Relaxed surfaces of Co2Fe3 (I4/mmm)

Miller indices refer to the conventional cell with roughly a = 2.8 Å, c = 14.2 Å. A slab's termination, or an adsorbate's site, needn't be the most stable one. Unless it was free, the lattice is the bulk crystal's, which may come from another functional.

A (105) slab (12 Co and 18 Fe atoms, net moment 73.4 μB), relaxed in r2SCAN:
30
Lattice="2.8344 0 0 -1.4172 10.0741 0 0 0 24.2614" pbc="T T F"
Fe 1.417 0.096 7.13
Fe 1.417 4.101 7.098
Fe 1.417 8.076 7.089
Co 0 2.093 7.198
Co 0 6.102 7.179
Co 0 0.088 9.12
Fe 1.417 2.104 9.1
Co 0 4.108 9.111
Fe 1.417 6.104 9.086
Fe 0 8.174 9.125
Fe 1.417 0.107 11.126
Co 0 2.111 11.121
Fe 1.417 4.111 11.102
Co 1.417 8.175 11.133
Fe 0 6.175 11.155
Co 0 0.118 13.128
Fe 1.417 2.118 13.107
Co 1.417 6.182 13.14
Fe 0 8.185 13.135
Fe 0 4.182 13.159
Fe 1.417 0.118 15.137
Co 1.417 8.204 15.142
Fe 0 2.189 15.175
Co 1.417 4.185 15.151
Fe 0 6.189 15.161
Co 1.417 2.191 17.083
Co 1.417 6.199 17.064
Fe 0 8.196 17.132
Fe 0 0.216 17.173
Fe 0 4.191 17.163

A (110) slab (12 Co and 18 Fe atoms, net moment 73.8 μB), relaxed in r2SCAN:
30
Lattice="4.0084 0 0 -2.0042 7.1609 0 0 0 24.161" pbc="T T F"
Fe 0 0 7.062
Fe 0 2.794 7.079
Fe 2.004 4.367 7.079
Co 2.004 1.428 7.163
Co 0 5.732 7.163
Fe 2.004 0 9.071
Co 0 1.419 9.082
Fe 2.004 2.837 9.067
Fe 0 4.324 9.067
Co 2.004 5.742 9.082
Fe 0 0 11.083
Co 2.004 1.421 11.083
Fe 0 2.83 11.082
Fe 2.004 4.331 11.082
Co 0 5.74 11.083
Fe 2.004 0 13.078
Co 0 1.421 13.078
Fe 2.004 2.83 13.079
Fe 0 4.331 13.079
Co 2.004 5.74 13.078
Fe 0 0 15.09
Co 2.004 1.419 15.079
Fe 0 2.837 15.094
Fe 2.004 4.324 15.094
Co 0 5.742 15.079
Co 0 1.428 16.997
Co 2.004 5.732 16.997
Fe 2.004 0 17.099
Fe 2.004 2.794 17.082
Fe 0 4.367 17.082

A (103) slab (10 Co and 15 Fe atoms, net moment 61.8 μB), relaxed in r2SCAN:
25
Lattice="2.8344 0 0 -1.4172 8.3279 0 0 0 25.8731" pbc="T T F"
Fe 0 2.443 7.208
Co 1.417 0.544 7.67
Fe 1.417 6.899 8.071
Co 0 4.938 8.57
Fe 1.417 3.019 9.066
Fe 0 0.992 9.536
Co 0 7.372 10.009
Fe 1.417 5.423 10.461
Co 0 3.482 11.015
Fe 1.417 1.556 11.517
Fe 1.417 7.863 11.945
Co 0 5.928 12.426
Fe 1.417 3.987 12.937
Co 0 2.046 13.447
Fe 1.417 0.111 13.928
Fe 1.417 6.418 14.356
Co 0 4.492 14.858
Fe 1.417 2.551 15.412
Co 0 0.602 15.864
Fe 0 6.982 16.337
Fe 1.417 4.955 16.807
Co 0 3.036 17.303
Fe 1.417 1.075 17.802
Co 1.417 7.43 18.203
Fe 0 5.531 18.665

A (107) slab (14 Co and 21 Fe atoms, net moment 86.9 μB), relaxed in r2SCAN:
35
Lattice="2.8344 0 0 -1.4172 12.2347 0 0 0 25.3655" pbc="T T F"
Fe 0 6.767 7.166
Co 1.417 8.67 7.496
Fe 0 10.678 7.72
Co 0 0.404 8.096
Fe 1.417 2.36 8.328
Fe 0 4.416 8.69
Co 1.417 6.388 9.06
Fe 0 8.389 9.393
Co 1.417 10.367 9.703
Fe 1.417 0.107 9.987
Fe 0 2.143 10.365
Co 1.417 4.108 10.684
Fe 0 6.081 11.042
Co 1.417 8.059 11.366
Fe 0 10.044 11.668
Fe 1.417 12.072 12.04
Co 1.417 1.812 12.348
Fe 0 3.786 12.683
Co 1.417 5.76 13.018
Fe 0 7.734 13.325
Fe 1.417 9.763 13.698
Co 0 11.747 14
Fe 0 1.491 14.324
Co 1.417 3.465 14.681
Fe 0 5.429 15.001
Fe 1.417 7.465 15.378
Co 0 9.44 15.663
Fe 1.417 11.418 15.972
Co 1.417 1.184 16.306
Fe 0 3.156 16.676
Fe 1.417 5.212 17.037
Co 0 7.168 17.269
Fe 1.417 9.129 17.645
Co 0 11.136 17.869
Fe 0 0.806 18.199

A (112) slab (12 Co and 18 Fe atoms, net moment 73.9 μB), relaxed in r2SCAN:
30
Lattice="4.0084 0 0 0 7.436 0 0 0 25.3158" pbc="T T F"
Fe 0 3.682 7.195
Co 2.004 5.023 7.565
Fe 0 6.38 7.865
Co 2.004 0.281 8.293
Fe 0 1.599 8.624
Fe 2.004 3.053 8.887
Co 0 4.445 9.395
Fe 2.004 5.817 9.771
Co 0 7.176 10.17
Fe 2.004 1.108 10.52
Fe 0 2.552 10.927
Co 2.004 3.903 11.304
Fe 0 5.276 11.706
Co 2.004 6.648 12.087
Fe 0 0.568 12.465
Fe 2.004 2.006 12.851
Co 0 3.362 13.229
Fe 2.004 4.734 13.61
Co 0 6.107 14.012
Fe 2.004 0.023 14.389
Fe 0 1.466 14.796
Co 2.004 2.834 15.146
Fe 0 4.194 15.545
Co 2.004 5.565 15.921
Fe 0 6.958 16.429
Fe 2.004 0.975 16.692
Co 0 2.293 17.023
Fe 2.004 3.63 17.451
Co 0 4.988 17.751
Fe 2.004 6.328 18.121
